Relaxed structures: amorphous Al59Zr26Hf10Y5 oxide

A learned potential made each cell by melting and quenching, and DFT then relaxed it at 0 K.

A cell of the glass, with its volume free (Al22Hf4O64Y2Zr10), relaxed in r2SCAN+rVV10:
102
Lattice="10.7051 0 0 0 10.7051 0 0 0 10.7051" pbc="T T T"
Al 3.657 2.743 0.011
O 6.304 7.025 0.115
O 10.346 3.238 0.479
Al 7.334 5.601 0.461
Zr 1.816 8.25 0.469
O 8.808 6.661 0.617
O 5.644 9.489 0.613
Al 5.905 0.694 0.661
O 2.155 2.242 0.777
O 10.223 0.232 0.942
O 5.091 2.387 0.922
O 7.66 0.968 0.958
Al 3.348 5.764 1.11
Hf 7.395 8.437 1.223
Al 1.027 3.359 1.582
O 7.081 4.315 1.578
O 2.307 7.01 1.94
O 2.196 4.571 2.019
Y 8.713 2.679 2.117
O 4.72 5.805 2.201
Al 9.458 6.595 2.281
O 1.099 9.1 2.257
O 5.067 0.571 2.373
Al 10.268 9.925 2.385
O 9.103 8.553 2.519
Al 5.144 2.289 2.728
O 9.534 4.838 2.664
O 7.554 6.645 2.688
O 0.218 2.495 2.821
O 6.617 9.097 3.101
Hf 6.109 5.01 3.257
Al 5.077 9.867 3.329
Al 1.672 7.738 3.447
O 6.751 2.689 3.478
O 4.245 3.571 3.526
O 0.081 6.795 3.506
O 3.745 8.747 3.615
O 9.972 0.275 3.736
Al 2.779 4.591 3.722
Zr 7.733 7.924 4.342
O 2.212 0.722 4.359
O 2.864 6.257 4.393
Zr 10.173 5.04 4.581
O 5.824 6.727 4.644
Hf 0.609 1.851 4.691
O 1.36 3.991 4.678
Al 4.184 7.373 4.655
O 9.319 3.126 4.93
O 5.008 10.546 4.958
O 1.562 8.69 5.052
O 8.386 6.122 5.173
Al 9.23 10.549 5.244
O 7.629 0.544 5.251
O 6.175 4.378 5.274
Zr 7.377 2.755 5.532
O 9.253 8.824 5.586
Zr 3.05 10.179 5.572
O 10.296 0.708 6.237
O 0.305 5.975 6.216
O 4.035 8.236 6.201
O 6.884 8.393 6.217
O 1.419 2.227 6.521
Zr 6.8 5.93 6.55
Zr 6.281 10.447 6.588
Zr 0.886 7.765 6.734
O 6.421 1.819 7.078
O 7.756 4.189 7.125
Y 1.548 4.248 7.21
Al 8.493 8.507 7.279
O 4.445 0.325 7.382
O 1.988 10.335 7.483
Al 0.658 0.994 7.6
O 3.527 4.022 7.564
Al 3.943 7.513 7.781
O 2.286 6.983 7.876
O 7.919 10.081 7.877
O 5.136 6.204 8.025
O 7.996 6.922 7.962
O 10.116 8.141 8.022
Al 5.232 1.747 8.438
Al 7.46 3.594 8.741
O 10.552 4.865 8.742
Al 3.361 10.463 8.738
Al 4.474 4.705 8.784
O 4.386 8.884 8.848
O 0.862 2.356 8.93
O 10.382 0.244 8.992
O 5.724 3.444 8.999
O 8.686 2.398 9.124
Zr 9.552 6.518 9.326
O 3.702 1.505 9.408
Al 10.168 3.324 9.468
O 6.27 0.759 9.553
Hf 8.396 0.295 9.715
O 8.018 4.927 9.721
O 2.306 10.08 10.212
O 3.66 4.53 10.398
O 0.417 7.255 10.39
Al 5.002 8.148 10.358
O 8.373 9.155 10.419
Zr 0.946 0.871 10.499
O 3.565 7.189 10.616

A cell of the glass, with its volume free (Al22Hf4O62Y2Zr9), relaxed in r2SCAN+rVV10:
99
Lattice="10.5231 0 0 0 10.5231 0 0 0 10.5231" pbc="T T T"
O 3.344 4.579 0.488
O 10.303 0.874 0.646
O 6.184 1.561 0.644
Al 2.549 9.248 0.736
O 8.1 10.133 0.691
Al 9.778 6.698 0.767
O 7.946 7.149 0.893
Al 1.361 1.38 1.248
O 3.078 7.645 1.162
O 8.639 2.623 1.459
Al 6.452 7.644 1.678
O 5.269 6.198 1.802
O 10.333 7.952 1.923
O 2.025 10.425 1.941
O 1.64 2.95 2.141
Al 3.257 3.781 2.068
O 9.448 5.542 2.148
Al 6.294 2.334 2.175
Zr 8.907 0.582 2.31
O 5.72 9.081 2.404
O 4.497 2.553 2.51
Al 8.83 3.985 2.604
O 6.989 3.926 2.746
Al 6.168 5.394 3.097
O 7.138 1.148 3.212
O 3.089 5.045 3.213
O 0.156 1.033 3.307
O 7.124 6.873 3.263
Y 3.804 7.305 3.326
O 8.483 9.421 3.26
Zr 9.173 7.417 3.458
Al 1.57 10.353 3.757
Al 0.961 2.614 3.872
O 9.919 3.56 3.957
O 2.448 8.803 3.952
Al 4.065 1.818 4.116
Zr 6.542 9.762 4.105
O 2.371 1.4 4.248
O 5.248 5.585 4.569
O 5.05 0.586 4.796
O 0.17 6.916 4.797
Al 3.447 4.862 4.945
O 5.294 8.202 4.855
O 4.342 3.279 4.989
O 8.364 5.58 5.039
O 7.907 8.257 5.214
O 0.657 9.673 5.24
O 1.538 3.691 5.333
O 2.818 6.555 5.289
Al 1.552 8.003 5.302
Zr 10.176 5.036 5.593
Hf 6.665 6.558 5.752
O 9 0.612 6.306
Al 4.839 8.825 6.432
O 6.357 9.893 6.483
Al 0.201 0.12 6.61
O 6.328 2.182 6.605
Al 5.041 3.543 6.62
Al 5.152 0.808 6.774
O 3.687 4.79 6.786
Al 2.158 2.883 6.864
O 3.776 10.069 6.901
O 6.395 4.708 7.03
Zr 8.216 9.161 6.983
O 9.391 3.745 7.113
Al 3.317 6.516 7.138
O 1.994 7.918 7.057
O 1.298 1.326 7.195
O 4.94 7.269 7.184
O 3.826 2.243 7.274
Hf 8.179 2.166 7.338
O 7.65 7.234 7.425
O 0.003 6.039 7.455
O 10.202 9.349 7.786
O 1.579 3.946 8.152
O 5.369 0.612 8.612
Al 9.901 4.794 8.602
Y 3.031 0.539 8.728
Al 6.912 4.599 8.719
Zr 0.92 7.484 8.709
O 9.009 1.122 8.926
O 2.867 6.531 8.947
O 7.57 9.338 8.936
O 7.494 3.007 9.13
O 8.376 5.454 9.194
Zr 7.383 7.298 9.465
O 5.838 5.665 9.559
O 9.591 7.801 9.745
O 10.149 3.492 9.86
O 1.361 9.285 9.879
Zr 9.628 9.901 9.879
Hf 1.611 3.944 10.04
O 0.498 5.826 10.146
Al 8.847 2.388 10.226
O 2.124 1.993 10.284
Zr 5.94 10.351 10.304
Hf 4.2 6.423 10.48
O 5.711 8.049 10.502
O 3.898 10.071 10.494

A cell of the glass, with its volume free (Al22Hf3O62Y2Zr10), relaxed in r2SCAN+rVV10:
99
Lattice="10.6815 0 0 0 10.6815 0 0 0 10.6815" pbc="T T T"
Al 5.926 9.236 0.044
Al 4.597 1.003 0.283
O 9.754 0.09 0.38
O 2.714 6.839 0.357
O 5.076 2.683 0.473
O 9.051 7.568 0.476
Zr 6.918 3.663 0.615
Zr 1.126 0.509 0.717
O 7.635 1.682 0.915
O 4.383 8.888 0.853
O 0.654 4.759 1.028
Al 2.352 5.241 0.956
O 7.847 5.463 1.22
Al 7.459 7.32 1.32
O 7.206 9.282 1.306
Al 4.052 7.27 1.544
O 5.108 0.39 1.844
O 3.647 5.52 2.141
O 2.445 10.611 2.155
Al 0.352 3.595 2.302
Zr 7.194 0.346 2.44
O 0.955 1.934 2.395
O 5.731 6.977 2.429
Al 3.981 9.79 2.475
O 6.661 3.788 2.584
O 3.37 8.127 2.975
Al 7.975 4.965 3.059
O 9.525 4.054 3.178
O 8.098 6.879 3.261
O 8.828 0.676 3.408
O 1.269 4.32 3.618
O 0.505 7.398 3.591
Al 4.542 5.881 3.695
O 6.506 9.441 3.897
Zr 2.198 0.893 3.981
Al 2.134 7.622 4.115
Al 6.631 7.68 4.115
O 6.244 1.585 4.217
Al 6.051 3.32 4.167
O 3.941 10.538 4.197
O 4.514 4.186 4.338
O 0.65 10.443 4.418
Al 9.882 0.779 4.727
Al 2.662 4.339 4.724
O 2.951 6.123 4.718
Hf 9.629 7.312 4.726
Al 10.551 4.105 4.756
O 7.297 4.519 4.774
O 2.629 2.594 5.048
O 5.404 6.765 4.96
O 10.496 2.38 5.356
Hf 5.666 10.644 5.361
O 9.66 5.459 5.525
O 2.345 8.606 5.545
O 7.791 7.662 5.659
O 1.224 4.366 6.135
O 9.59 10.431 6.087
O 1.853 0.759 6.421
Al 1.383 2.533 6.384
O 10.557 7.804 6.4
Y 3.953 7.498 6.579
O 5.598 8.986 6.599
Hf 0.858 9.649 6.553
O 7.234 0.455 6.688
Zr 7.596 5.148 6.743
O 4.704 0.86 6.898
Al 7.056 8.205 7.183
O 6.913 3.447 7.426
Zr 0.322 5.945 7.41
Al 8.772 10.556 7.647
O 6.385 6.572 7.68
O 2.159 6.686 7.677
Zr 3.132 0.839 8.131
Zr 6.391 1.606 8.087
O 1.843 2.491 8.106
O 8.954 5.719 8.055
O 2.487 9.548 8.081
O 10.464 10.099 8.313
O 8.091 9.014 8.35
O 4.528 2.462 8.656
O 8.328 1.157 8.858
O 0.423 4.635 8.917
O 4.232 7.482 8.866
O 0.221 7.285 9.225
Al 5.616 6.538 9.28
Zr 2.239 7.918 9.376
Al 1.277 3.31 9.551
O 5.588 0.068 9.775
Al 4.344 3.644 9.886
O 5.557 4.908 9.937
Zr 9.852 8.993 9.981
O 2.917 0.943 10.296
O 8.627 3.518 10.257
Y 9.618 5.562 10.313
Al 9.085 1.714 10.395
O 0.251 2.174 10.406
O 2.726 4.03 10.364
O 6.429 7.522 10.445
O 1.147 9.281 10.619

A cell of the glass, with its volume free (Al22Hf4O64Y2Zr10), relaxed in r2SCAN+rVV10:
102
Lattice="10.425 0 0 0 10.425 0 0 0 10.425" pbc="T T T"
Zr 3.058 9.099 0.255
Y 2.548 5.273 0.84
O 7.528 7.486 0.841
O 6.888 2.773 0.89
O 9.621 9.312 1.023
O 0.175 6.193 1.079
O 10.317 1.69 1.218
Al 5.27 1.997 1.374
O 2.418 7.443 1.411
O 1.698 9.897 1.491
Hf 6.189 8.801 1.744
O 4.486 3.855 1.845
Hf 8.545 5.916 1.837
O 6.098 0.455 1.999
O 4.108 9.33 1.978
Al 9.524 0.312 2.094
O 1.693 3.77 2.096
O 9.262 3.962 2.234
O 5.221 7.031 2.195
Hf 0.556 8.05 2.163
O 3.828 1.556 2.363
Al 7.726 3.054 2.46
O 6.956 4.904 2.463
Al 0.242 2.881 2.621
Al 2.738 0.254 2.733
Al 5.216 5.303 2.718
O 8.409 1.389 2.936
Al 3.131 3.082 2.874
O 9.345 7.267 3.06
O 7.586 9.243 3.141
O 1.543 1.542 3.291
O 3.407 5.605 3.261
Zr 3.555 7.73 3.362
O 10.243 9.883 3.572
O 6.481 2.664 3.72
O 1.44 7.472 3.881
Zr 6.637 0.54 4.058
O 2.709 9.648 4.144
O 5.352 8.704 4.44
O 10.181 2.772 4.468
O 3.346 3.176 4.599
O 5.517 5.358 4.571
Hf 8.881 8.676 4.662
Al 6.492 3.918 4.934
Zr 0.683 1.025 5.04
O 7.621 7.124 4.975
O 8.11 4.512 5.17
O 5.01 0.894 5.323
O 3.656 7.19 5.367
Zr 3.541 5.011 5.553
Al 1.272 7.21 5.621
O 7.866 10.161 5.625
Zr 5.849 7.125 5.84
O 9.942 7.282 5.845
Al 9.213 3.286 5.948
Al 3.889 2.179 6.041
Y 3.876 9.534 5.971
O 1.668 5.56 6.138
Al 8.684 5.999 6.081
O 2.411 0.927 6.244
O 5.397 3.358 6.18
O 7.82 2.281 6.537
O 10.343 10.131 6.508
O 0.076 2.243 6.885
O 1.897 8.323 6.93
O 2.896 3.49 7.029
O 9.702 4.725 6.973
O 4.681 5.752 7.157
O 7.452 6.417 7.324
Al 6.224 2.384 7.44
O 5.4 8.475 7.352
Zr 8.584 0.616 7.648
Zr 1.088 4.083 7.66
O 4.47 1.741 7.798
Zr 1.459 0.104 7.948
O 6.628 0.798 8.269
Al 1.804 7.47 8.465
O 3.415 9.982 8.635
O 6.35 3.696 8.684
Al 5.099 4.96 8.67
O 8.275 9.19 8.742
O 1.279 5.866 8.831
Al 4.874 7.802 8.86
Al 5.079 0.317 8.994
O 10.188 0.385 9.106
O 1.809 1.879 9.093
Al 3.49 2.51 9.104
O 8.758 2.314 9.197
Zr 7.685 7.228 9.155
O 9.673 7.243 9.326
O 3.296 7.378 9.395
O 1.19 8.856 9.416
O 3.708 4.219 9.528
O 5.755 6.402 9.461
O 0.397 3.873 9.712
Al 9.818 9.081 9.71
Al 0.001 2.098 9.908
Al 7.646 3.48 9.875
Al 10.198 5.581 9.851
O 5.35 9.137 10.035
O 8.407 5.142 10.138
O 4.506 1.498 10.243

A cell of the glass, with its volume free (Al23Hf4O64YZr10), relaxed in r2SCAN+rVV10:
102
Lattice="10.4464 0 0 0 10.4464 0 0 0 10.4464" pbc="T T T"
Al 9.888 0.657 0.449
O 8.12 7.662 0.399
O 0.668 7.916 0.42
O 3.183 9.22 0.441
O 3.117 6.663 0.584
Al 4.216 3.022 0.709
O 0.763 5.381 0.81
O 2.771 1.87 0.942
Zr 9.599 6.587 1.247
O 6.786 10.056 1.325
Al 5.298 0.54 1.39
Zr 1.213 3.443 1.404
O 5.914 5.93 1.448
Al 2.273 8.183 1.529
O 0.078 1.787 1.722
O 3.469 4.314 1.742
O 9.3 9.98 1.722
O 5.454 2.245 1.933
Al 4.198 6.043 1.898
O 1.501 9.313 2.632
O 4.309 10.262 2.619
O 3.672 7.593 2.72
Al 7.818 10.3 2.795
O 8.344 6.056 2.852
Y 2.355 0.748 3.022
O 7.931 1.649 3.015
O 10.31 3.909 3.019
O 10.4 7.418 3.003
Al 10.257 9.29 3.086
Al 6.583 5.745 3.204
Al 9.611 2.205 3.299
O 2.082 2.875 3.502
Al 3.516 4.012 3.519
Al 4.967 8.896 3.513
Al 6.35 2.55 3.554
O 4.752 5.368 3.564
O 6.171 7.477 3.773
O 0.029 0.623 4.023
O 8.684 9.1 3.954
O 7.023 4.163 4.052
O 6.435 10.02 4.066
O 2.35 5.2 4.215
Al 9.443 6.518 4.194
O 4.534 2.771 4.26
Al 7.352 8.305 4.828
Zr 3.612 6.703 4.875
Zr 0.862 4.009 5.015
O 4.144 8.672 5.045
O 9.521 2.807 5.147
O 2.718 0.372 5.225
O 6.666 1.976 5.281
O 0.054 5.815 5.401
O 8.252 6.889 5.475
Al 6.682 0.282 5.808
Zr 3.764 1.984 5.919
O 2.03 7.558 6.034
Zr 10.381 0.898 6.096
Hf 7.649 3.565 6.054
O 1.658 2.407 6.208
O 6.795 9.015 6.306
O 3.992 5.765 6.446
O 8.446 0.441 6.559
Hf 2.912 9.299 6.551
O 5.05 0.634 6.734
O 6.512 4.9 6.869
Al 1.09 6.395 7.034
O 0.777 9.781 6.981
O 1.357 4.645 7.181
Al 8.588 6.416 7.187
O 4.41 3.248 7.374
O 8.923 4.637 7.469
Al 4.938 4.942 7.597
O 4.565 8.444 7.608
O 10.097 7.201 7.775
O 10.051 1.971 7.889
Al 6.296 8.623 7.922
O 7.363 2.399 7.955
O 7.37 7.19 8.199
Zr 1.561 2.958 8.332
Al 8.381 0.758 8.382
O 2.996 1.492 8.509
Zr 5.363 1.742 8.632
O 2.553 9.362 8.617
O 2.018 6.821 8.682
O 6.811 10.26 8.744
Zr 0.511 8.814 8.97
O 4.903 5.966 9.064
Hf 8.854 3.447 9.176
Hf 3.841 7.912 9.4
O 9.11 9.726 9.39
O 2.604 4.053 9.789
O 0.237 3.283 9.933
O 5.39 3.29 9.874
O 5.855 8.263 9.887
O 0.945 0.232 10.046
Al 2.767 0.37 9.988
Al 2.022 5.682 10.035
Zr 6.709 6.26 10.02
O 8.574 1.603 10.068
O 4.663 0.677 10.208
O 8.37 5.059 10.323
Al 7.442 9.254 10.294

A cell of the glass, with its volume free (Al22Hf4O64Y2Zr10), relaxed in r2SCAN+rVV10:
102
Lattice="10.5873 0 0 0 10.5873 0 0 0 10.5873" pbc="T T T"
Zr 2.303 4.982 0.077
Zr 0.263 10.387 0.177
O 9.617 1.687 0.318
Zr 6.571 5.007 0.423
O 5.442 1.421 0.488
O 0.414 8.404 0.645
O 4.356 5.137 0.725
Hf 4.353 7.186 1.153
O 3.055 2.844 1.352
O 6.499 6.82 1.523
O 9.87 3.894 1.601
O 7.264 0.216 1.726
O 0.872 0.937 1.878
Al 5.518 0.339 1.977
Al 10.125 2.154 2.019
O 1.889 5.782 2.054
Al 0.823 7.433 2.052
O 6.403 4.08 2.196
O 5.247 8.931 2.245
O 3.709 0.322 2.273
Al 2.42 1.499 2.346
O 2.722 8.02 2.326
O 9.999 6.384 2.676
Y 4.281 4.032 2.87
Al 3.692 9.3 3.005
O 4.458 6.228 3.119
Al 6.441 7.526 3.194
O 7.989 8.532 3.213
O 9.237 1.234 3.319
Al 10.016 4.704 3.269
O 0.429 8.504 3.5
O 0.367 3.191 3.616
Al 2.752 6.302 3.585
O 5.86 0.705 3.807
Al 7.006 4.398 3.84
Zr 7.771 10.491 3.789
O 8.587 3.789 3.938
O 2.547 1.925 4.086
O 7.263 6.128 4.091
Zr 9.398 7.434 4.367
O 2.557 4.697 4.467
O 5.618 3.555 4.55
O 3.062 9.547 4.552
Al 9.345 2.402 4.683
O 5.743 8.007 4.766
Al 1.553 3.221 4.973
O 2.212 7.161 4.997
Al 1.403 8.79 5.008
O 10.16 5.466 5.089
Al 2.778 0.537 5.202
O 7.881 1.725 5.547
O 8.3 9.686 5.64
Hf 5.612 1.815 5.66
O 1.263 10.454 5.766
O 0.046 2.253 5.887
O 0.004 8.243 5.945
Zr 6.339 6.697 6.072
O 3.867 1.244 6.265
O 8.441 7.159 6.362
O 7.534 4.88 6.517
Zr 2.033 5.818 6.544
O 2.046 3.688 6.716
Al 9.302 5.483 6.749
O 6.241 0.204 6.835
Al 7.99 0.553 6.912
Al 0.34 0.819 6.875
O 4.497 5.82 6.859
Al 9.253 8.735 6.966
O 5.556 3.112 7.211
O 0.306 6.027 7.547
O 9.57 10.527 7.502
O 5.931 8.001 7.599
O 2.287 7.571 7.672
O 1.608 1.267 8.002
Hf 7.317 3.608 8.139
O 9.279 4.193 8.134
Al 4.488 4.273 8.057
Al 5.672 9.71 8.063
Al 2.012 2.939 8.337
O 7.795 1.65 8.354
O 3.952 9.549 8.374
Zr 4.109 7.257 8.511
O 3.019 5.23 8.638
O 9.357 8.046 8.644
Al 2.543 10.494 8.772
O 5.868 4.85 9.039
O 1.09 9.56 9.047
O 3.668 2.896 9.085
Zr 0.68 7.506 9.092
O 6.72 9.99 9.431
O 1.103 3.519 9.732
O 5.391 7.618 10.074
Zr 9.699 4.268 10.183
O 7.658 3.331 10.258
O 0.467 5.872 10.343
O 8.299 5.865 10.348
O 2.841 7.104 10.292
Y 7.721 8.122 10.295
O 2.655 0.633 10.35
Hf 7.652 1 10.393
Al 3.835 1.908 10.552
O 8.949 9.948 10.556
